Relaxed structures from a DFT study of the intrinsic stacking fault on (111) in a random fcc Cu0.75Zn0.25 alloy

They can include metastable forms and reference structures, such as a clean host or a free molecule. Learned potentials proposed many of the starting structures, and made any amorphous part.

The alloy (54 Cu and 18 Zn atoms), relaxed in r2SCAN:
72
Lattice="7.6951 -4.4428 0 0 8.8855 0 1.2825 0.7405 12.58" pbc="T T T"
Cu 5.139 -1.473 1.043
Cu 7.675 -1.499 1.036
Zn 2.556 2.916 1.008
Cu 5.137 2.967 1.046
Zn 1.219 5.178 1.018
Cu 3.844 5.178 1.05
Cu 6.409 5.183 1.037
Zn 2.544 7.477 1.05
Cu 1.247 0.747 1.052
Cu 6.394 0.743 1.061
Cu 3.858 0.753 1.057
Cu 7.674 2.986 1.067
Cu 7.717 -2.957 3.136
Cu 3.849 -0.729 3.128
Cu 6.447 -0.73 3.113
Cu 2.561 1.46 3.135
Cu 5.148 1.472 3.128
Cu 7.674 1.492 3.145
Cu 1.277 3.692 3.134
Zn 3.87 3.679 3.144
Cu 6.43 3.711 3.137
Zn 5.185 5.958 3.139
Zn 2.54 5.94 3.18
Cu 1.263 8.173 3.161
Cu 6.425 -2.245 5.222
Zn 5.157 -0.051 5.182
Cu 2.565 -0.004 5.233
Cu 7.707 -0.005 5.209
Cu 1.288 2.208 5.205
Cu 6.407 2.25 5.223
Cu 7.686 4.461 5.238
Zn 3.837 2.233 5.253
Cu 2.554 4.438 5.263
Cu 5.142 4.454 5.26
Zn 1.254 6.687 5.288
Cu 3.847 6.651 5.263
Cu 5.127 -1.502 7.325
Zn 7.724 -1.531 7.264
Cu 1.275 0.717 7.321
Zn 6.451 0.81 7.328
Cu 2.577 2.96 7.345
Cu 5.132 2.988 7.343
Cu 1.303 5.179 7.342
Cu 3.857 5.177 7.328
Cu 6.406 5.172 7.328
Cu 2.566 7.394 7.346
Zn 3.806 0.715 7.392
Cu 7.691 2.998 7.351
Cu 7.696 -2.99 9.422
Zn 6.39 -0.768 9.418
Cu 5.125 1.498 9.437
Cu 7.708 1.502 9.435
Cu 3.865 3.685 9.427
Cu 6.41 3.706 9.422
Zn 2.59 5.948 9.432
Cu 5.139 5.884 9.415
Cu 1.287 8.164 9.421
Cu 3.845 -0.742 9.453
Cu 2.56 1.466 9.452
Zn 1.316 3.671 9.46
Zn 5.106 -1.539 11.537
Cu 7.694 -1.499 11.54
Cu 1.29 0.758 11.536
Cu 3.836 0.766 11.527
Zn 6.405 0.761 11.548
Cu 2.565 2.945 11.528
Cu 5.131 2.975 11.512
Zn 7.716 3.006 11.532
Cu 1.271 5.169 11.53
Cu 3.841 5.156 11.517
Cu 6.414 5.179 11.531
Cu 2.553 7.426 11.528

The alloy (54 Cu and 18 Zn atoms), relaxed in r2SCAN:
72
Lattice="7.6943 -4.4423 0 0 8.8846 0 -1.2824 0.7404 12.5804" pbc="T T T"
Cu 2.54 1.479 1.039
Cu 3.847 3.701 1.036
Zn 6.43 3.725 1.048
Cu 5.132 -2.951 1.068
Cu 6.422 -0.762 1.068
Cu 1.27 -0.734 1.067
Zn 3.811 -0.739 1.053
Cu 0.007 1.491 1.071
Cu 5.131 1.481 1.055
Cu 1.293 3.667 1.085
Cu 0.003 5.914 1.067
Zn 2.542 5.88 1.068
Zn 5.158 -0.068 3.149
Zn 3.79 2.246 3.097
Zn 6.487 2.222 3.145
Cu 6.422 -2.255 3.161
Cu 0.019 0.013 3.171
Cu 2.546 -0.001 3.164
Cu 1.259 2.212 3.161
Cu 0.028 4.421 3.153
Cu 2.559 4.445 3.167
Cu 5.13 4.451 3.152
Cu 3.849 6.638 3.172
Cu 1.312 6.667 3.17
Cu 6.42 -3.684 5.248
Cu 0.003 2.932 5.228
Cu 2.563 2.953 5.234
Cu 1.312 5.183 5.232
Cu 3.846 5.194 5.243
Cu 2.56 7.393 5.239
Cu 5.131 -1.506 5.272
Cu 1.259 0.741 5.257
Zn 3.786 0.7 5.301
Zn 6.485 0.697 5.318
Zn 5.157 3.013 5.265
Cu 0.028 7.417 5.265
Cu 5.139 -2.959 7.349
Cu 1.289 -0.716 7.333
Cu -0.017 1.475 7.331
Zn 1.248 3.662 7.299
Cu 6.44 3.72 7.346
Zn 2.567 5.989 7.347
Cu 6.393 -0.768 7.371
Cu 3.858 -0.734 7.375
Cu 2.551 1.471 7.375
Cu 5.128 1.465 7.356
Zn 3.873 3.695 7.388
Cu 0.014 5.944 7.365
Cu 3.855 -2.201 9.44
Cu 6.393 -2.222 9.446
Zn 0.025 0.042 9.44
Cu 2.574 0.002 9.434
Cu 5.121 -0.005 9.442
Cu 1.29 2.227 9.45
Zn 6.375 2.246 9.432
Cu 2.556 4.45 9.437
Cu 3.827 2.228 9.45
Zn 0.007 4.418 9.457
Cu 5.129 4.466 9.454
Cu 1.29 6.684 9.46
Cu 6.419 -3.685 11.546
Cu 5.131 -1.484 11.54
Cu 1.266 0.753 11.535
Zn 3.826 0.751 11.516
Cu 2.544 2.968 11.537
Cu 5.12 2.974 11.549
Cu 1.275 5.178 11.54
Zn 3.822 5.2 11.503
Cu -0.009 7.426 11.549
Cu 2.551 7.407 11.529
Zn 6.426 0.733 11.61
Cu -0.004 2.947 11.55

The alloy (54 Cu and 18 Zn atoms), relaxed in r2SCAN:
72
Lattice="7.6943 -4.4423 0 0 8.8846 0 0 -1.4808 12.5818" pbc="T T T"
Cu 6.416 -3.722 1.037
Zn 5.124 -1.484 1.023
Cu 3.807 0.766 1.04
Cu 2.564 -1.466 1.054
Cu 1.276 0.74 1.055
Cu 6.392 0.757 1.052
Cu 0.012 2.928 1.06
Cu 2.541 2.95 1.059
Cu 5.106 2.942 1.06
Cu 1.299 5.191 1.051
Zn 3.813 5.153 1.089
Zn -0.001 7.4 1.06
Zn 6.434 -2.304 3.146
Zn 5.071 0.054 3.118
Zn 0.067 4.463 3.098
Cu 3.831 -2.219 3.17
Cu 0.01 -0.023 3.162
Cu 2.541 0.002 3.153
Cu 1.306 2.202 3.155
Cu 3.834 2.243 3.153
Cu 6.411 2.239 3.159
Cu 2.581 4.435 3.174
Cu 5.131 4.419 3.164
Cu 1.302 6.675 3.169
Cu 1.283 0.712 5.235
Cu 3.841 0.74 5.236
Cu 2.595 2.961 5.238
Cu 5.133 2.977 5.243
Cu 3.842 5.173 5.242
Cu 6.411 -3.728 5.274
Cu 2.54 -1.478 5.259
Zn 5.072 -1.517 5.294
Zn 6.447 0.791 5.257
Zn 0.071 2.926 5.3
Cu 1.312 5.194 5.256
Cu 0.01 7.427 5.251
Cu 1.268 -0.748 7.335
Zn 2.533 1.438 7.304
Zn 3.856 3.766 7.344
Cu 0.033 5.941 7.333
Cu 2.571 5.944 7.334
Cu 5.141 -2.954 7.369
Cu 7.676 -2.985 7.362
Cu 3.834 -0.752 7.37
Cu 6.411 -0.758 7.35
Zn 5.159 1.476 7.376
Cu 1.297 3.718 7.359
Cu 6.426 3.709 7.355
Cu 7.682 -4.443 9.445
Cu 3.857 -2.224 9.43
Cu 6.402 -2.227 9.439
Cu 5.108 0.007 9.438
Zn 7.661 0.02 9.422
Cu 3.845 2.229 9.445
Cu 6.421 2.238 9.444
Cu 5.14 4.458 9.445
Zn 1.31 6.701 9.444
Cu 2.575 0 9.459
Zn 1.288 2.192 9.458
Cu 2.577 4.454 9.457
Cu 6.422 -3.706 11.524
Cu 2.549 -1.479 11.549
Zn 5.08 -1.452 11.505
Cu 6.402 0.748 11.535
Cu 3.824 0.751 11.536
Cu 2.568 2.959 11.545
Zn 5.143 2.952 11.512
Cu 1.289 5.19 11.542
Cu 3.83 5.179 11.522
Cu 0.012 7.415 11.541
Cu 1.287 0.719 11.553
Zn 0.01 2.951 11.605

The alloy (54 Cu and 18 Zn atoms), relaxed in r2SCAN:
72
Lattice="7.6943 -4.4423 0 0 8.8846 0 1.2824 0.7404 12.5762" pbc="T T T"
Cu 1.283 0.745 1.049
Cu 3.813 0.746 1.041
Cu 5.107 2.961 1.037
Zn 7.687 2.994 1.017
Zn 5.115 -1.484 1.053
Cu 7.712 -1.508 1.068
Cu 6.39 0.747 1.068
Cu 2.55 2.939 1.055
Cu 1.287 5.169 1.059
Zn 3.806 5.155 1.088
Cu 6.414 5.196 1.055
Cu 2.554 7.411 1.053
Cu 2.538 1.474 3.138
Zn 5.054 1.506 3.134
Zn 7.739 1.482 3.118
Cu 1.302 3.681 3.148
Cu 6.396 3.714 3.136
Cu 1.305 8.164 3.138
Cu 7.712 -2.992 3.153
Zn 6.437 -0.814 3.169
Cu 3.833 -0.743 3.155
Cu 3.829 3.707 3.162
Cu 2.582 5.938 3.168
Cu 5.128 5.898 3.164
Cu 5.113 -1.487 5.244
Cu 1.296 0.759 5.246
Cu 2.567 2.929 5.228
Cu 5.136 2.965 5.237
Zn 7.728 3.018 5.224
Cu 3.877 5.182 5.235
Cu 6.418 5.199 5.238
Cu 7.702 -1.506 5.273
Cu 3.82 0.739 5.258
Zn 6.366 0.71 5.32
Zn 1.355 5.138 5.279
Cu 2.59 7.411 5.253
Cu 3.853 -0.719 7.34
Cu 2.551 1.474 7.335
Cu 7.703 1.468 7.344
Zn 3.817 3.66 7.298
Zn 5.139 5.987 7.341
Cu 1.314 8.16 7.323
Cu 7.709 -2.954 7.352
Cu 6.426 -0.735 7.372
Cu 5.116 1.47 7.369
Cu 1.266 3.683 7.358
Zn 6.449 3.693 7.37
Cu 2.579 5.938 7.351
Cu 6.421 -2.203 9.443
Zn 2.591 0.035 9.436
Cu 5.139 -0.003 9.43
Cu 7.687 -0.003 9.435
Cu 1.27 2.225 9.438
Cu 6.393 2.226 9.433
Cu 5.131 4.449 9.436
Cu 7.704 4.46 9.437
Zn 1.252 6.685 9.413
Cu 3.86 2.22 9.455
Zn 2.577 4.415 9.451
Cu 3.86 6.673 9.452
Cu 5.112 -1.481 11.525
Cu 7.705 -1.477 11.527
Cu 3.829 0.74 11.545
Cu 1.29 0.765 11.53
Zn 6.363 0.764 11.504
Cu 5.108 2.968 11.533
Cu 7.682 2.964 11.527
Cu 3.855 5.181 11.542
Zn 6.428 5.182 11.501
Cu 2.574 7.407 11.536
Cu 2.57 2.944 11.553
Zn 1.297 5.175 11.598

The alloy (54 Cu and 18 Zn atoms), relaxed in r2SCAN:
72
Lattice="7.6943 -4.4423 0 0 8.8846 0 -1.2824 0.7404 12.5796" pbc="T T T"
Zn 5.114 -1.483 1.04
Cu 1.282 0.746 1.05
Cu 3.811 0.748 1.037
Cu 5.108 2.969 1.031
Zn -0.005 7.434 1.011
Cu 6.411 -3.691 1.053
Cu 6.394 0.754 1.059
Cu 0.02 2.934 1.062
Cu 2.548 2.941 1.055
Cu 1.284 5.171 1.059
Zn 3.803 5.155 1.083
Cu 2.553 7.409 1.055
Zn 6.433 -0.803 3.14
Cu 1.296 -0.722 3.143
Cu 0.01 1.45 3.142
Cu 2.533 1.479 3.133
Zn 5.06 1.514 3.109
Cu 1.304 3.686 3.148
Cu 6.404 3.714 3.141
Zn 0.059 5.942 3.133
Cu 3.826 -0.743 3.151
Cu 3.829 3.708 3.156
Cu 2.58 5.934 3.168
Cu 5.124 5.899 3.157
Cu 6.417 -2.247 5.245
Cu 0.01 0.017 5.231
Cu 2.543 -0.004 5.239
Cu 1.293 2.191 5.224
Cu 3.823 2.215 5.23
Cu 2.585 4.443 5.232
Cu 5.127 4.467 5.231
Cu 1.289 6.688 5.24
Cu 3.846 6.65 5.235
Zn 5.068 -0.039 5.296
Zn 6.406 2.291 5.294
Zn 0.041 4.417 5.281
Cu 5.145 -2.941 7.344
Cu 1.279 -0.726 7.331
Cu 2.575 1.446 7.34
Cu 0.002 1.479 7.33
Cu 5.129 1.458 7.348
Zn 1.308 3.631 7.349
Zn 3.916 3.683 7.33
Cu 6.443 3.741 7.338
Zn 2.575 5.975 7.339
Cu 6.403 -0.755 7.359
Cu 3.839 -0.734 7.367
Cu 0.01 5.928 7.353
Cu 3.861 -2.201 9.439
Cu 6.406 -2.219 9.439
Zn 0.026 0.033 9.442
Cu 2.572 -0.007 9.428
Cu 5.124 -0.005 9.436
Cu 3.828 2.229 9.423
Zn 6.38 2.239 9.411
Cu 2.578 4.445 9.437
Cu 5.14 4.463 9.43
Cu 1.297 6.667 9.446
Cu 1.304 2.208 9.461
Zn 0.016 4.412 9.451
Cu 6.419 -3.677 11.53
Cu 5.142 -1.477 11.525
Cu 1.263 0.738 11.547
Zn 3.802 0.766 11.495
Cu 2.547 2.968 11.535
Cu 5.12 2.966 11.521
Cu 1.291 5.177 11.54
Zn 3.865 5.184 11.494
Cu 0.01 7.403 11.533
Cu 2.545 7.401 11.519
Zn 6.428 0.731 11.597
Cu 0.009 2.944 11.55

The alloy (54 Cu and 18 Zn atoms), relaxed in r2SCAN:
72
Lattice="7.6943 -4.4423 0 0 8.8846 0 0 -1.4808 12.5781" pbc="T T T"
Zn 5.112 -1.484 1.041
Cu 3.809 0.745 1.031
Cu 5.109 2.965 1.023
Zn 7.689 2.991 1.002
Cu 6.412 -3.691 1.057
Cu 2.551 -1.474 1.051
Cu 1.278 0.743 1.053
Cu 6.4 0.749 1.053
Cu 0.022 2.931 1.058
Cu 2.553 2.939 1.052
Cu 1.292 5.168 1.052
Zn 3.81 5.154 1.081
Zn 6.443 -0.804 3.139
Cu 1.294 -0.726 3.146
Cu 3.829 -0.739 3.149
Cu 0.01 1.448 3.149
Cu 2.534 1.477 3.135
Zn 5.064 1.51 3.094
Cu 1.309 3.684 3.143
Cu 6.407 3.714 3.133
Zn 0.077 5.933 3.126
Cu 5.131 -2.985 3.17
Cu 3.838 3.709 3.157
Cu 2.589 5.936 3.164
Cu 3.844 -2.226 5.228
Cu 0.009 0.018 5.232
Cu 2.541 0.003 5.23
Cu 1.286 2.193 5.219
Cu 3.839 2.218 5.224
Cu 2.594 4.451 5.219
Cu 5.132 4.454 5.239
Cu 1.309 6.684 5.248
Cu 6.415 -2.243 5.251
Zn 5.073 -0.039 5.293
Zn 6.439 2.279 5.251
Zn 0.072 4.402 5.305
Cu 6.43 -3.701 7.33
Cu 2.582 -1.446 7.32
Cu 1.273 0.716 7.316
Cu 6.412 0.741 7.329
Zn 2.53 2.951 7.294
Cu 1.301 5.213 7.342
Zn 3.861 5.249 7.333
Cu 0.026 7.417 7.341
Cu 5.148 -1.475 7.361
Cu 7.68 -1.512 7.353
Cu 3.828 0.739 7.35
Zn 5.154 2.956 7.385
Cu 7.677 -4.438 9.433
Cu 3.845 -2.208 9.435
Cu 6.399 -2.23 9.439
Cu 2.579 -0.005 9.445
Cu 5.11 0.021 9.41
Zn 7.661 0.009 9.404
Zn 1.294 2.16 9.443
Cu 3.85 2.216 9.441
Cu 6.423 2.224 9.435
Cu 2.574 4.432 9.439
Cu 5.133 4.469 9.441
Zn 1.304 6.7 9.437
Cu 6.42 -3.701 11.532
Cu 2.54 -1.482 11.547
Zn 5.081 -1.452 11.492
Cu 3.827 0.744 11.53
Cu 6.4 0.74 11.519
Cu 2.573 2.953 11.535
Zn 5.147 2.961 11.493
Cu 1.289 5.181 11.524
Cu 3.826 5.181 11.52
Cu 0.003 7.428 11.524
Cu 1.289 0.716 11.553
Zn 0.018 2.948 11.586

The alloy (54 Cu and 18 Zn atoms), relaxed in r2SCAN:
72
Lattice="7.6943 -4.4423 0 0 8.8846 0 1.2824 0.7404 12.5788" pbc="T T T"
Zn 5.112 -1.484 1.039
Cu 3.806 0.748 1.029
Cu 6.406 0.746 1.049
Cu 2.554 2.941 1.049
Cu 5.112 2.963 1.019
Zn 7.693 2.993 1.001
Cu 7.717 -1.507 1.051
Cu 1.281 0.746 1.051
Cu 1.297 5.174 1.057
Zn 3.807 5.157 1.075
Cu 6.411 5.193 1.058
Cu 2.552 7.416 1.057
Cu 7.703 -2.995 3.143
Zn 6.445 -0.807 3.136
Cu 3.828 -0.738 3.146
Cu 2.535 1.475 3.13
Zn 5.066 1.506 3.085
Zn 7.769 1.49 3.121
Cu 1.308 3.683 3.136
Cu 3.837 3.707 3.149
Cu 6.408 3.711 3.13
Cu 1.296 8.159 3.147
Cu 2.59 5.936 3.168
Cu 5.128 5.902 3.162
Cu 2.54 0 5.237
Cu 1.285 2.192 5.211
Cu 3.84 2.212 5.214
Zn 6.437 2.271 5.247
Cu 2.593 4.445 5.219
Cu 5.129 4.454 5.231
Cu 7.7 4.461 5.23
Cu 1.306 6.678 5.249
Cu 3.842 6.658 5.232
Cu 6.414 -2.245 5.25
Zn 5.07 -0.042 5.287
Zn 7.768 -0.039 5.303
Cu 7.673 -1.505 7.343
Cu 1.268 0.732 7.311
Cu 6.408 0.721 7.333
Zn 2.531 2.922 7.289
Cu 7.722 2.983 7.323
Zn 3.852 5.245 7.335
Cu 6.421 5.187 7.329
Cu 2.571 7.428 7.319
Cu 5.142 -1.479 7.358
Cu 3.832 0.726 7.353
Zn 5.153 2.948 7.368
Cu 1.303 5.2 7.35
Cu 7.688 -2.96 9.409
Cu 6.397 -0.754 9.427
Cu 3.866 -0.739 9.426
Cu 2.582 1.486 9.434
Cu 5.101 1.475 9.435
Zn 7.663 1.499 9.379
Zn 1.283 3.672 9.442
Cu 3.849 3.715 9.44
Cu 6.405 3.714 9.426
Cu 2.579 5.944 9.447
Cu 5.132 5.934 9.433
Zn 1.314 8.186 9.432
Cu 5.104 -1.483 11.518
Cu 7.696 -1.478 11.532
Cu 3.814 0.738 11.529
Cu 1.289 0.775 11.526
Zn 6.353 0.758 11.516
Cu 2.58 2.948 11.543
Cu 5.11 2.965 11.522
Cu 7.692 2.958 11.514
Cu 3.859 5.175 11.526
Zn 6.425 5.183 11.495
Cu 2.59 7.41 11.531
Zn 1.331 5.191 11.581
